Relaxed structures from a DFT study of an adlayer of CH3O on Mo(110)

They can include metastable forms and reference structures, such as a clean host or a free molecule. Learned potentials proposed many of the starting structures, and made any amorphous part.

A slab (CH3Mo64O), relaxed in rev-vdW-DF2 with the first 32 atoms held:
69
Lattice="10.9074 0 0 -3.6358 10.2836 0 0 0 25" pbc="T T F"
Mo 0 0 6
Mo 2.727 0 6
Mo 5.454 0 6
Mo 8.181 0 6
Mo -0.909 2.571 6
Mo 1.818 2.571 6
Mo 4.545 2.571 6
Mo 7.272 2.571 6
Mo -1.818 5.142 6
Mo 0.909 5.142 6
Mo 3.636 5.142 6
Mo 6.363 5.142 6
Mo -2.727 7.713 6
Mo 0 7.713 6
Mo 2.727 7.713 6
Mo 5.454 7.713 6
Mo 0.909 1.285 8.226
Mo 3.636 1.285 8.226
Mo 6.363 1.285 8.226
Mo 9.089 1.285 8.226
Mo 0 3.856 8.226
Mo 2.727 3.856 8.226
Mo 5.454 3.856 8.226
Mo 8.181 3.856 8.226
Mo -0.909 6.427 8.226
Mo 1.818 6.427 8.226
Mo 4.545 6.427 8.226
Mo 7.272 6.427 8.226
Mo -1.818 8.998 8.226
Mo 0.909 8.998 8.226
Mo 3.636 8.998 8.226
Mo 6.363 8.998 8.226
Mo 2.72 0.005 10.446
Mo 8.197 0.002 10.447
Mo 0.912 5.126 10.447
Mo 0.001 0.002 10.461
Mo 1.817 2.569 10.461
Mo 4.543 2.568 10.46
Mo 7.273 2.568 10.463
Mo 9.996 2.572 10.464
Mo -1.815 5.141 10.463
Mo 3.631 5.138 10.462
Mo 6.362 5.143 10.455
Mo -2.725 7.716 10.46
Mo 0.007 7.708 10.476
Mo 2.728 7.712 10.481
Mo 5.456 7.718 10.462
Mo 1.825 10.278 10.476
Mo 0.912 1.284 12.587
Mo 3.65 1.275 12.604
Mo 6.367 1.299 12.588
Mo 9.086 1.271 12.604
Mo 5.46 3.845 12.606
Mo 8.19 3.85 12.597
Mo 0.012 3.865 12.604
Mo 2.714 3.903 12.606
Mo -0.921 6.418 12.588
Mo 1.871 6.411 12.647
Mo 4.631 6.366 12.598
Mo 7.285 6.425 12.606
Mo -1.803 8.988 12.604
Mo 3.669 8.954 12.648
Mo 6.314 8.995 12.606
Mo 0.82 9.06 12.626
O 2.136 8.13 14.02
C 2.092 8.162 15.464
H 1.13 7.745 15.798
H 2.191 9.205 15.797
H 2.924 7.557 15.852

A slab (CH3Mo64O), relaxed in rev-vdW-DF2 with the first 32 atoms held:
69
Lattice="10.9074 0 0 -3.6358 10.2836 0 0 0 25" pbc="T T F"
Mo 0 0 6
Mo 2.727 0 6
Mo 5.454 0 6
Mo 8.181 0 6
Mo -0.909 2.571 6
Mo 1.818 2.571 6
Mo 4.545 2.571 6
Mo 7.272 2.571 6
Mo -1.818 5.142 6
Mo 0.909 5.142 6
Mo 3.636 5.142 6
Mo 6.363 5.142 6
Mo -2.727 7.713 6
Mo 0 7.713 6
Mo 2.727 7.713 6
Mo 5.454 7.713 6
Mo 0.909 1.285 8.226
Mo 3.636 1.285 8.226
Mo 6.363 1.285 8.226
Mo 9.089 1.285 8.226
Mo 0 3.856 8.226
Mo 2.727 3.856 8.226
Mo 5.454 3.856 8.226
Mo 8.181 3.856 8.226
Mo -0.909 6.427 8.226
Mo 1.818 6.427 8.226
Mo 4.545 6.427 8.226
Mo 7.272 6.427 8.226
Mo -1.818 8.998 8.226
Mo 0.909 8.998 8.226
Mo 3.636 8.998 8.226
Mo 6.363 8.998 8.226
Mo 5.45 0.016 10.447
Mo 3.642 5.137 10.446
Mo 9.074 5.14 10.447
Mo 0.001 -0.001 10.455
Mo 2.731 0.004 10.462
Mo 8.178 0.001 10.463
Mo -0.91 2.574 10.463
Mo 1.82 2.573 10.46
Mo 4.546 2.573 10.461
Mo 7.274 2.569 10.464
Mo 0.902 5.147 10.476
Mo 6.361 5.14 10.461
Mo -0.002 7.714 10.481
Mo 2.719 7.717 10.476
Mo 5.452 7.71 10.46
Mo 8.178 7.707 10.462
Mo 3.649 1.239 12.606
Mo 0.902 1.297 12.606
Mo 6.351 1.277 12.604
Mo 9.08 1.292 12.597
Mo -0.005 3.842 12.588
Mo 2.712 3.867 12.604
Mo 5.451 3.858 12.587
Mo 8.184 3.87 12.604
Mo 1.906 6.364 12.626
Mo 4.53 6.437 12.604
Mo 7.32 6.43 12.606
Mo -0.942 6.472 12.648
Mo 0.856 9.014 12.648
Mo 3.647 9.007 12.588
Mo 6.35 9.001 12.606
Mo -1.904 9.059 12.598
O 0.591 7.295 14.02
C 0.637 7.263 15.465
H 0.519 6.222 15.799
H 1.606 7.663 15.796
H -0.184 7.883 15.853

A slab (CH3Mo64O), relaxed in rev-vdW-DF2 with the first 32 atoms held:
69
Lattice="10.9074 0 0 -3.6358 10.2836 0 0 0 25" pbc="T T F"
Mo 0 0 6
Mo 2.727 0 6
Mo 5.454 0 6
Mo 8.181 0 6
Mo -0.909 2.571 6
Mo 1.818 2.571 6
Mo 4.545 2.571 6
Mo 7.272 2.571 6
Mo -1.818 5.142 6
Mo 0.909 5.142 6
Mo 3.636 5.142 6
Mo 6.363 5.142 6
Mo -2.727 7.713 6
Mo 0 7.713 6
Mo 2.727 7.713 6
Mo 5.454 7.713 6
Mo 0.909 1.285 8.226
Mo 3.636 1.285 8.226
Mo 6.363 1.285 8.226
Mo 9.089 1.285 8.226
Mo 0 3.856 8.226
Mo 2.727 3.856 8.226
Mo 5.454 3.856 8.226
Mo 8.181 3.856 8.226
Mo -0.909 6.427 8.226
Mo 1.818 6.427 8.226
Mo 4.545 6.427 8.226
Mo 7.272 6.427 8.226
Mo -1.818 8.998 8.226
Mo 0.909 8.998 8.226
Mo 3.636 8.998 8.226
Mo 6.363 8.998 8.226
Mo 4.548 2.555 10.447
Mo -2.711 7.715 10.447
Mo 2.72 7.717 10.446
Mo 2.725 0.002 10.464
Mo -0.91 2.572 10.455
Mo 1.821 2.571 10.463
Mo 7.267 2.567 10.462
Mo -1.816 5.147 10.462
Mo 0.911 5.145 10.46
Mo 3.643 5.137 10.476
Mo 6.364 5.141 10.481
Mo 0.001 7.715 10.461
Mo 5.46 7.707 10.476
Mo -3.634 10.281 10.463
Mo 1.817 10.282 10.461
Mo 4.543 10.281 10.46
Mo 0.919 1.279 12.597
Mo 3.648 1.294 12.605
Mo 6.349 1.332 12.606
Mo 9.096 1.274 12.605
Mo 2.715 3.847 12.588
Mo 5.507 3.841 12.648
Mo 8.267 3.796 12.598
Mo 0.013 3.854 12.606
Mo -0.957 6.425 12.606
Mo 1.833 6.417 12.604
Mo 7.304 6.383 12.648
Mo 4.456 6.49 12.626
Mo -1.822 8.984 12.604
Mo 0.912 8.996 12.587
Mo 3.65 8.988 12.604
Mo 6.367 9.012 12.588
O 5.771 5.56 14.02
C 5.725 5.591 15.465
H 4.767 5.165 15.797
H 5.813 6.636 15.798
H 6.563 4.995 15.853

A slab (C4H12Mo64O4), relaxed in rev-vdW-DF2 with the first 32 atoms held:
84
Lattice="10.9074 0 0 -3.6358 10.2836 0 0 0 25" pbc="T T F"
Mo 0 0 6
Mo 2.727 0 6
Mo 5.454 0 6
Mo 8.181 0 6
Mo -0.909 2.571 6
Mo 1.818 2.571 6
Mo 4.545 2.571 6
Mo 7.272 2.571 6
Mo -1.818 5.142 6
Mo 0.909 5.142 6
Mo 3.636 5.142 6
Mo 6.363 5.142 6
Mo -2.727 7.713 6
Mo 0 7.713 6
Mo 2.727 7.713 6
Mo 5.454 7.713 6
Mo 0.909 1.285 8.226
Mo 3.636 1.285 8.226
Mo 6.363 1.285 8.226
Mo 9.089 1.285 8.226
Mo 0 3.856 8.226
Mo 2.727 3.856 8.226
Mo 5.454 3.856 8.226
Mo 8.181 3.856 8.226
Mo -0.909 6.427 8.226
Mo 1.818 6.427 8.226
Mo 4.545 6.427 8.226
Mo 7.272 6.427 8.226
Mo -1.818 8.998 8.226
Mo 0.909 8.998 8.226
Mo 3.636 8.998 8.226
Mo 6.363 8.998 8.226
Mo 0.925 5.13 10.418
Mo 6.379 5.13 10.418
Mo -0.893 10.272 10.418
Mo 4.561 10.272 10.418
Mo -0.909 2.571 10.467
Mo 1.827 2.571 10.478
Mo 4.545 2.571 10.467
Mo 7.281 2.571 10.478
Mo -1.815 5.133 10.477
Mo 3.639 5.133 10.478
Mo -2.727 7.713 10.467
Mo 0.009 7.713 10.478
Mo 2.727 7.713 10.467
Mo 5.463 7.713 10.477
Mo -3.633 10.275 10.478
Mo 1.821 10.275 10.478
Mo 0.998 1.222 12.554
Mo 6.451 1.222 12.554
Mo 2.626 3.927 12.646
Mo 8.08 3.927 12.646
Mo -0.82 6.364 12.554
Mo 4.633 6.364 12.554
Mo 0.808 9.069 12.646
Mo 6.262 9.069 12.646
Mo 3.692 1.259 12.669
Mo 9.145 1.259 12.669
Mo 0.043 3.812 12.669
Mo 5.497 3.813 12.669
Mo 1.873 6.4 12.669
Mo 7.327 6.401 12.669
Mo -1.775 8.955 12.669
Mo 3.679 8.954 12.669
O 3.948 2.992 14.042
O 9.401 2.992 14.043
O 2.13 8.133 14.042
O 7.585 8.134 14.042
C 3.909 3.017 15.477
C 9.362 3.017 15.477
C 2.092 8.158 15.477
C 7.546 8.16 15.477
H 2.956 2.582 15.816
H 8.403 2.595 15.816
H 3.992 4.061 15.819
H 9.46 4.059 15.819
H 1.132 7.738 15.817
H 6.594 7.724 15.817
H 2.191 9.2 15.818
H 7.628 9.204 15.818
H -0.71 2.412 15.865
H 4.754 2.425 15.864
H -2.516 7.57 15.865
H 2.926 7.553 15.864

A slab (C4H12Mo64O4), relaxed in rev-vdW-DF2 with the first 32 atoms held:
84
Lattice="10.9074 0 0 -3.6358 10.2836 0 0 0 25" pbc="T T F"
Mo 0 0 6
Mo 2.727 0 6
Mo 5.454 0 6
Mo 8.181 0 6
Mo -0.909 2.571 6
Mo 1.818 2.571 6
Mo 4.545 2.571 6
Mo 7.272 2.571 6
Mo -1.818 5.142 6
Mo 0.909 5.142 6
Mo 3.636 5.142 6
Mo 6.363 5.142 6
Mo -2.727 7.713 6
Mo 0 7.713 6
Mo 2.727 7.713 6
Mo 5.454 7.713 6
Mo 0.909 1.285 8.226
Mo 3.636 1.285 8.226
Mo 6.363 1.285 8.226
Mo 9.089 1.285 8.226
Mo 0 3.856 8.226
Mo 2.727 3.856 8.226
Mo 5.454 3.856 8.226
Mo 8.181 3.856 8.226
Mo -0.909 6.427 8.226
Mo 1.818 6.427 8.226
Mo 4.545 6.427 8.226
Mo 7.272 6.427 8.226
Mo -1.818 8.998 8.226
Mo 0.909 8.998 8.226
Mo 3.636 8.998 8.226
Mo 6.363 8.998 8.226
Mo 7.257 2.576 10.449
Mo 6.378 5.137 10.449
Mo 5.439 7.718 10.448
Mo 4.559 10.278 10.448
Mo 0.004 0.005 10.47
Mo -0.909 2.585 10.47
Mo 1.829 2.572 10.455
Mo 4.541 2.566 10.47
Mo -1.814 5.147 10.47
Mo 0.898 5.141 10.456
Mo 3.635 5.128 10.47
Mo -2.727 7.727 10.47
Mo 0.011 7.714 10.456
Mo 2.723 7.708 10.47
Mo -0.92 10.282 10.455
Mo 1.818 10.27 10.47
Mo 0.828 1.286 12.636
Mo 3.717 1.285 12.637
Mo 6.435 1.265 12.583
Mo 9.018 1.306 12.583
Mo 0.09 3.771 12.641
Mo 2.638 3.941 12.642
Mo -0.991 6.428 12.637
Mo 1.899 6.426 12.637
Mo 4.616 6.407 12.583
Mo 7.2 6.448 12.583
Mo -1.729 8.913 12.642
Mo 0.819 9.083 12.641
Mo 5.506 3.818 12.671
Mo 8.128 3.894 12.67
Mo 3.688 8.96 12.67
Mo 6.311 9.036 12.67
O 3.945 3.018 14.046
O -1.218 4.694 14.045
O 2.127 8.16 14.044
O -3.036 9.837 14.045
C 3.908 3.046 15.48
C -1.18 4.664 15.48
C 2.089 8.188 15.479
C -2.996 9.811 15.48
H 2.943 2.638 15.822
H 9.615 3.623 15.821
H 4.017 4.087 15.823
H -0.214 5.069 15.821
H 1.123 7.782 15.82
H 7.801 8.77 15.824
H 2.201 9.229 15.822
H -2.029 10.217 15.818
H 10.72 0.141 15.868
H 4.737 2.435 15.868
H 8.9 5.278 15.868
H 2.917 7.574 15.867

A slab (C4H12Mo64O4), relaxed in rev-vdW-DF2 with the first 32 atoms held:
84
Lattice="10.9074 0 0 -3.6358 10.2836 0 0 0 25" pbc="T T F"
Mo 0 0 6
Mo 2.727 0 6
Mo 5.454 0 6
Mo 8.181 0 6
Mo -0.909 2.571 6
Mo 1.818 2.571 6
Mo 4.545 2.571 6
Mo 7.272 2.571 6
Mo -1.818 5.142 6
Mo 0.909 5.142 6
Mo 3.636 5.142 6
Mo 6.363 5.142 6
Mo -2.727 7.713 6
Mo 0 7.713 6
Mo 2.727 7.713 6
Mo 5.454 7.713 6
Mo 0.909 1.285 8.226
Mo 3.636 1.285 8.226
Mo 6.363 1.285 8.226
Mo 9.089 1.285 8.226
Mo 0 3.856 8.226
Mo 2.727 3.856 8.226
Mo 5.454 3.856 8.226
Mo 8.181 3.856 8.226
Mo -0.909 6.427 8.226
Mo 1.818 6.427 8.226
Mo 4.545 6.427 8.226
Mo 7.272 6.427 8.226
Mo -1.818 8.998 8.226
Mo 0.909 8.998 8.226
Mo 3.636 8.998 8.226
Mo 6.363 8.998 8.226
Mo 7.256 2.575 10.447
Mo 6.378 5.137 10.447
Mo 5.438 7.717 10.447
Mo 4.56 10.279 10.447
Mo 0.004 0.005 10.469
Mo -0.909 2.585 10.469
Mo 1.829 2.572 10.455
Mo 4.54 2.566 10.469
Mo -1.814 5.147 10.469
Mo 0.898 5.14 10.455
Mo 3.636 5.128 10.469
Mo -2.727 7.727 10.469
Mo 0.011 7.714 10.455
Mo 2.723 7.708 10.469
Mo -0.92 10.282 10.455
Mo 1.818 10.269 10.469
Mo 0.826 1.285 12.634
Mo 3.718 1.286 12.635
Mo 6.435 1.266 12.581
Mo 9.017 1.305 12.581
Mo 0.09 3.77 12.639
Mo 2.637 3.943 12.639
Mo -0.992 6.427 12.635
Mo 1.9 6.428 12.635
Mo 4.617 6.407 12.581
Mo 7.199 6.447 12.581
Mo -1.728 8.912 12.639
Mo 0.819 9.085 12.64
Mo 5.508 3.819 12.667
Mo 8.127 3.894 12.667
Mo 3.69 8.961 12.667
Mo 6.309 9.036 12.667
O 3.947 3.02 14.039
O -1.221 4.693 14.039
O 2.129 8.161 14.039
O -3.039 9.835 14.039
C 3.92 3.049 15.474
C -1.19 4.662 15.474
C 2.102 8.191 15.474
C -3.008 9.805 15.474
H 2.956 2.645 15.822
H 9.613 3.619 15.812
H 4.037 4.09 15.814
H -0.23 5.076 15.82
H 1.136 7.792 15.822
H 7.787 8.763 15.813
H 2.223 9.232 15.814
H -2.044 10.211 15.82
H 10.705 0.133 15.859
H 4.749 2.433 15.855
H 8.882 5.268 15.858
H 2.929 7.572 15.856

A slab (C4H12Mo64O4), relaxed in rev-vdW-DF2 with the first 32 atoms held:
84
Lattice="10.9074 0 0 -3.6358 10.2836 0 0 0 25" pbc="T T F"
Mo 0 0 6
Mo 2.727 0 6
Mo 5.454 0 6
Mo 8.181 0 6
Mo -0.909 2.571 6
Mo 1.818 2.571 6
Mo 4.545 2.571 6
Mo 7.272 2.571 6
Mo -1.818 5.142 6
Mo 0.909 5.142 6
Mo 3.636 5.142 6
Mo 6.363 5.142 6
Mo -2.727 7.713 6
Mo 0 7.713 6
Mo 2.727 7.713 6
Mo 5.454 7.713 6
Mo 0.909 1.285 8.226
Mo 3.636 1.285 8.226
Mo 6.363 1.285 8.226
Mo 9.089 1.285 8.226
Mo 0 3.856 8.226
Mo 2.727 3.856 8.226
Mo 5.454 3.856 8.226
Mo 8.181 3.856 8.226
Mo -0.909 6.427 8.226
Mo 1.818 6.427 8.226
Mo 4.545 6.427 8.226
Mo 7.272 6.427 8.226
Mo -1.818 8.998 8.226
Mo 0.909 8.998 8.226
Mo 3.636 8.998 8.226
Mo 6.363 8.998 8.226
Mo -2.726 7.71 10.439
Mo 2.728 7.71 10.438
Mo -0.906 10.263 10.432
Mo 4.548 10.263 10.432
Mo -0.897 2.563 10.473
Mo 1.827 2.567 10.468
Mo 4.557 2.563 10.473
Mo 7.281 2.567 10.468
Mo -1.795 5.139 10.485
Mo 0.915 5.146 10.462
Mo 3.658 5.139 10.485
Mo 6.369 5.146 10.462
Mo 0.006 7.705 10.471
Mo 5.46 7.705 10.471
Mo 1.818 10.278 10.462
Mo 7.272 10.278 10.462
Mo 1.002 1.228 12.581
Mo 6.455 1.228 12.581
Mo 2.686 3.845 12.608
Mo 8.139 3.845 12.608
Mo -1.033 6.5 12.631
Mo 4.42 6.5 12.631
Mo -1.782 8.974 12.622
Mo 3.672 8.974 12.622
Mo 0.915 9.054 12.574
Mo 6.369 9.054 12.574
Mo 3.71 1.286 12.65
Mo 9.164 1.286 12.65
Mo 0.132 3.799 12.746
Mo 5.586 3.799 12.747
Mo 1.846 6.345 12.652
Mo 7.3 6.345 12.651
O 3.96 2.946 14.067
O 9.414 2.947 14.067
O 0.273 5.643 14.069
O 5.726 5.643 14.069
C 3.807 2.833 15.491
C 9.26 2.832 15.49
C 0.319 5.833 15.491
C 5.772 5.84 15.491
H 2.91 2.233 15.707
H 8.367 2.226 15.705
H 0.664 6.856 15.706
H 6.1 6.87 15.7
H -0.753 2.341 15.905
H 4.699 2.335 15.904
H 3.694 3.837 15.928
H 9.139 3.835 15.928
H 1.019 5.1 15.926
H 6.485 5.121 15.927
H -0.687 5.694 15.915
H 4.769 5.686 15.918

A slab (C6H18Mo64O6), relaxed in rev-vdW-DF2 with the first 32 atoms held:
94
Lattice="10.9074 0 0 -3.6358 10.2836 0 0 0 25" pbc="T T F"
Mo 0 0 6
Mo 2.727 0 6
Mo 5.454 0 6
Mo 8.181 0 6
Mo -0.909 2.571 6
Mo 1.818 2.571 6
Mo 4.545 2.571 6
Mo 7.272 2.571 6
Mo -1.818 5.142 6
Mo 0.909 5.142 6
Mo 3.636 5.142 6
Mo 6.363 5.142 6
Mo -2.727 7.713 6
Mo 0 7.713 6
Mo 2.727 7.713 6
Mo 5.454 7.713 6
Mo 0.909 1.285 8.226
Mo 3.636 1.285 8.226
Mo 6.363 1.285 8.226
Mo 9.089 1.285 8.226
Mo 0 3.856 8.226
Mo 2.727 3.856 8.226
Mo 5.454 3.856 8.226
Mo 8.181 3.856 8.226
Mo -0.909 6.427 8.226
Mo 1.818 6.427 8.226
Mo 4.545 6.427 8.226
Mo 7.272 6.427 8.226
Mo -1.818 8.998 8.226
Mo 0.909 8.998 8.226
Mo 3.636 8.998 8.226
Mo 6.363 8.998 8.226
Mo 0.014 7.692 10.419
Mo 5.468 7.692 10.419
Mo -0.896 2.561 10.479
Mo 1.828 2.569 10.472
Mo 4.558 2.561 10.479
Mo 7.282 2.569 10.472
Mo -1.817 5.143 10.456
Mo 0.934 5.139 10.48
Mo 3.637 5.143 10.455
Mo 6.388 5.139 10.48
Mo -2.719 7.702 10.467
Mo 2.734 7.702 10.467
Mo -3.628 10.277 10.459
Mo -0.903 10.276 10.464
Mo 1.826 10.277 10.459
Mo 4.551 10.276 10.464
Mo -1.724 8.975 12.544
Mo 3.73 8.975 12.544
Mo 3.589 1.293 12.621
Mo 9.043 1.293 12.621
Mo -0.042 3.861 12.585
Mo 5.411 3.862 12.584
Mo 1.723 6.524 12.636
Mo 7.176 6.524 12.636
Mo 1.003 8.979 12.646
Mo 6.456 8.979 12.646
Mo 1.028 1.188 12.744
Mo 6.482 1.189 12.744
Mo 2.849 3.789 12.735
Mo 8.303 3.79 12.735
Mo -0.856 6.335 12.654
Mo 4.598 6.335 12.654
O 4.818 0.367 14.093
O 10.271 0.367 14.093
O 1.196 3.002 14.073
O 6.649 3.003 14.073
O 3.016 5.697 14.1
O 8.469 5.697 14.1
C 4.603 0.167 15.495
C 10.055 0.17 15.495
C 1.091 3.075 15.495
C 6.542 3.081 15.495
C 3.109 5.994 15.497
C 8.561 5.992 15.497
H -1.899 6.991 15.629
H 3.556 6.993 15.628
H 0.151 9.724 15.635
H 5.595 9.736 15.636
H 5.545 2.74 15.809
H 0.083 2.763 15.807
H 1.257 4.109 15.826
H 6.675 4.123 15.818
H 1.847 2.409 15.948
H 1.895 10.06 15.947
H 7.343 10.055 15.947
H 4.322 1.119 15.973
H 9.784 1.125 15.973
H 7.318 2.443 15.952
H -1.709 5.234 15.985
H 3.745 5.237 15.985
H 2.104 5.994 15.951
H 7.557 5.992 15.95

A slab (C6H18Mo64O6), relaxed in rev-vdW-DF2 with the first 32 atoms held:
94
Lattice="10.9074 0 0 -3.6358 10.2836 0 0 0 25" pbc="T T F"
Mo 0 0 6
Mo 2.727 0 6
Mo 5.454 0 6
Mo 8.181 0 6
Mo -0.909 2.571 6
Mo 1.818 2.571 6
Mo 4.545 2.571 6
Mo 7.272 2.571 6
Mo -1.818 5.142 6
Mo 0.909 5.142 6
Mo 3.636 5.142 6
Mo 6.363 5.142 6
Mo -2.727 7.713 6
Mo 0 7.713 6
Mo 2.727 7.713 6
Mo 5.454 7.713 6
Mo 0.909 1.285 8.226
Mo 3.636 1.285 8.226
Mo 6.363 1.285 8.226
Mo 9.089 1.285 8.226
Mo 0 3.856 8.226
Mo 2.727 3.856 8.226
Mo 5.454 3.856 8.226
Mo 8.181 3.856 8.226
Mo -0.909 6.427 8.226
Mo 1.818 6.427 8.226
Mo 4.545 6.427 8.226
Mo 7.272 6.427 8.226
Mo -1.818 8.998 8.226
Mo 0.909 8.998 8.226
Mo 3.636 8.998 8.226
Mo 6.363 8.998 8.226
Mo 1.823 2.582 10.449
Mo 7.277 2.582 10.449
Mo -0.918 10.262 10.441
Mo 4.536 10.262 10.441
Mo -0.893 2.567 10.475
Mo 4.561 2.567 10.475
Mo -1.793 5.142 10.476
Mo 0.915 5.144 10.463
Mo 3.66 5.141 10.476
Mo 6.368 5.144 10.463
Mo 0.007 7.705 10.46
Mo 2.719 7.717 10.455
Mo 5.461 7.705 10.46
Mo 8.173 7.716 10.456
Mo 1.815 10.282 10.466
Mo 7.269 10.282 10.466
Mo 0.957 1.229 12.634
Mo 6.412 1.23 12.634
Mo 3.637 1.337 12.62
Mo 9.09 1.337 12.621
Mo 2.676 3.853 12.608
Mo 8.13 3.853 12.608
Mo 1.85 6.33 12.633
Mo 7.303 6.331 12.634
Mo -1.029 6.484 12.634
Mo 4.425 6.484 12.633
Mo -1.694 8.926 12.645
Mo 3.76 8.926 12.644
Mo 0.889 9.118 12.634
Mo 6.342 9.118 12.633
Mo 0.111 3.761 12.744
Mo 5.565 3.761 12.744
O 3.919 2.968 14.09
O 9.374 2.971 14.089
O 0.274 5.629 14.068
O 5.726 5.628 14.068
O -2.984 9.817 14.075
O 2.473 9.818 14.075
C 3.735 2.889 15.505
C 9.193 2.906 15.505
C 0.337 5.832 15.482
C 5.777 5.827 15.483
C -2.918 9.735 15.5
C 2.552 9.741 15.5
H 2.856 2.26 15.721
H 8.308 2.287 15.728
H 0.615 6.879 15.685
H 6.036 6.878 15.69
H -2.951 8.675 15.804
H 2.522 8.682 15.808
H -1.975 10.187 15.849
H 3.499 10.194 15.838
H 3.567 3.897 15.916
H 9.035 3.919 15.907
H 1.094 5.153 15.909
H 6.543 5.159 15.912
H -0.647 5.632 15.934
H 4.793 5.608 15.927
H 1.697 10.281 15.938
H 7.129 10.273 15.931
H 4.637 2.446 15.96
H -0.816 2.458 15.963

A slab (C6H18Mo64O6), relaxed in rev-vdW-DF2 with the first 32 atoms held:
94
Lattice="10.9074 0 0 -3.6358 10.2836 0 0 0 25" pbc="T T F"
Mo 0 0 6
Mo 2.727 0 6
Mo 5.454 0 6
Mo 8.181 0 6
Mo -0.909 2.571 6
Mo 1.818 2.571 6
Mo 4.545 2.571 6
Mo 7.272 2.571 6
Mo -1.818 5.142 6
Mo 0.909 5.142 6
Mo 3.636 5.142 6
Mo 6.363 5.142 6
Mo -2.727 7.713 6
Mo 0 7.713 6
Mo 2.727 7.713 6
Mo 5.454 7.713 6
Mo 0.909 1.285 8.226
Mo 3.636 1.285 8.226
Mo 6.363 1.285 8.226
Mo 9.089 1.285 8.226
Mo 0 3.856 8.226
Mo 2.727 3.856 8.226
Mo 5.454 3.856 8.226
Mo 8.181 3.856 8.226
Mo -0.909 6.427 8.226
Mo 1.818 6.427 8.226
Mo 4.545 6.427 8.226
Mo 7.272 6.427 8.226
Mo -1.818 8.998 8.226
Mo 0.909 8.998 8.226
Mo 3.636 8.998 8.226
Mo 6.363 8.998 8.226
Mo 1.832 2.55 10.419
Mo 7.286 2.55 10.419
Mo 0.001 0.001 10.455
Mo 5.455 0.001 10.456
Mo -0.901 2.56 10.467
Mo 4.552 2.56 10.467
Mo -1.811 5.135 10.459
Mo 0.915 5.134 10.464
Mo 3.644 5.135 10.459
Mo 6.369 5.135 10.464
Mo -2.714 7.703 10.479
Mo 0.01 7.71 10.471
Mo 2.74 7.702 10.479
Mo 5.464 7.71 10.472
Mo -0.884 10.281 10.48
Mo 4.57 10.281 10.48
Mo 0.094 3.833 12.544
Mo 5.548 3.833 12.544
Mo 3.541 1.382 12.636
Mo 8.994 1.382 12.636
Mo 2.821 3.837 12.646
Mo 8.274 3.837 12.645
Mo 1.771 6.434 12.621
Mo 7.225 6.435 12.621
Mo -1.861 9.003 12.584
Mo 3.593 9.003 12.584
Mo 0.962 1.193 12.654
Mo 6.415 1.193 12.654
Mo -0.79 6.331 12.744
Mo 4.663 6.329 12.744
Mo 1.03 8.93 12.735
Mo 6.485 8.932 12.735
O 4.833 0.553 14.099
O 10.287 0.553 14.1
O 2.999 5.508 14.094
O 8.454 5.508 14.093
O -0.623 8.144 14.074
O 4.832 8.144 14.073
C 4.926 0.848 15.497
C 10.382 0.847 15.498
C 2.782 5.31 15.496
C 8.239 5.307 15.495
C -0.734 8.217 15.496
C 4.727 8.225 15.494
H -0.075 1.844 15.631
H 5.376 1.845 15.63
H 1.968 4.581 15.635
H 7.415 4.59 15.634
H -1.742 7.905 15.804
H 3.737 7.869 15.813
H -0.569 9.252 15.827
H 4.844 9.27 15.814
H 3.92 0.85 15.949
H 9.163 4.906 15.944
H 0.109 0.086 15.983
H 5.559 0.088 15.985
H 9.377 0.848 15.952
H 3.71 4.926 15.95
H 2.495 6.262 15.971
H 7.97 6.261 15.975
H 0.021 7.551 15.951
H 5.516 7.601 15.951

A slab (C6H18Mo64O6), relaxed in rev-vdW-DF2 with the first 32 atoms held:
94
Lattice="10.9074 0 0 -3.6358 10.2836 0 0 0 25" pbc="T T F"
Mo 0 0 6
Mo 2.727 0 6
Mo 5.454 0 6
Mo 8.181 0 6
Mo -0.909 2.571 6
Mo 1.818 2.571 6
Mo 4.545 2.571 6
Mo 7.272 2.571 6
Mo -1.818 5.142 6
Mo 0.909 5.142 6
Mo 3.636 5.142 6
Mo 6.363 5.142 6
Mo -2.727 7.713 6
Mo 0 7.713 6
Mo 2.727 7.713 6
Mo 5.454 7.713 6
Mo 0.909 1.285 8.226
Mo 3.636 1.285 8.226
Mo 6.363 1.285 8.226
Mo 9.089 1.285 8.226
Mo 0 3.856 8.226
Mo 2.727 3.856 8.226
Mo 5.454 3.856 8.226
Mo 8.181 3.856 8.226
Mo -0.909 6.427 8.226
Mo 1.818 6.427 8.226
Mo 4.545 6.427 8.226
Mo 7.272 6.427 8.226
Mo -1.818 8.998 8.226
Mo 0.909 8.998 8.226
Mo 3.636 8.998 8.226
Mo 6.363 8.998 8.226
Mo -0.004 7.693 10.446
Mo 5.463 7.68 10.43
Mo 2.733 0.008 10.452
Mo -0.888 2.568 10.477
Mo 1.825 2.573 10.471
Mo 4.575 2.562 10.465
Mo 7.278 2.572 10.459
Mo 0.921 5.133 10.471
Mo 3.622 5.149 10.466
Mo 6.358 5.149 10.469
Mo 9.081 5.15 10.456
Mo 2.73 7.696 10.464
Mo 8.179 7.711 10.472
Mo -3.614 10.282 10.471
Mo 1.823 10.279 10.456
Mo 4.552 10.277 10.467
Mo 3.736 8.996 12.536
Mo 3.592 1.276 12.598
Mo 9.045 1.292 12.612
Mo 2.774 3.714 12.629
Mo 8.21 3.753 12.638
Mo -0.124 3.913 12.635
Mo 5.35 3.916 12.607
Mo -0.799 6.348 12.646
Mo 7.216 6.542 12.638
Mo -1.778 8.956 12.62
Mo 1.006 8.996 12.632
Mo 6.369 9.046 12.642
Mo 6.476 1.241 12.748
Mo 4.605 6.341 12.713
Mo 1.775 6.558 12.68
Mo 1.001 1.153 12.751
O 4.843 0.384 14.069
O 10.275 0.411 14.11
O 1.194 3.063 14.061
O 6.624 3.075 14.078
O -2.083 7.255 14.064
O 3.128 6.235 14.28
H 3.281 7.976 15.426
C 4.661 0.3 15.485
C 10.088 0.371 15.527
C 1.279 3.27 15.475
C 6.636 3.293 15.491
C 3.13 6.885 15.545
C -2.01 7.192 15.49
H 1.643 4.291 15.672
H 6.9 4.345 15.689
H 0.138 9.965 15.697
H -2.052 6.138 15.809
H -1.06 7.639 15.828
H 5.581 10.021 15.758
H 4.505 1.308 15.901
H 9.909 1.389 15.907
H 1.982 2.535 15.902
H 0.284 3.148 15.93
H 5.638 3.091 15.909
H 8.046 7.746 15.918
H 1.92 10.125 15.935
H 7.383 2.625 15.952
H -3.549 10.235 15.996
H 2.164 6.718 16.052
H 3.948 6.474 16.163
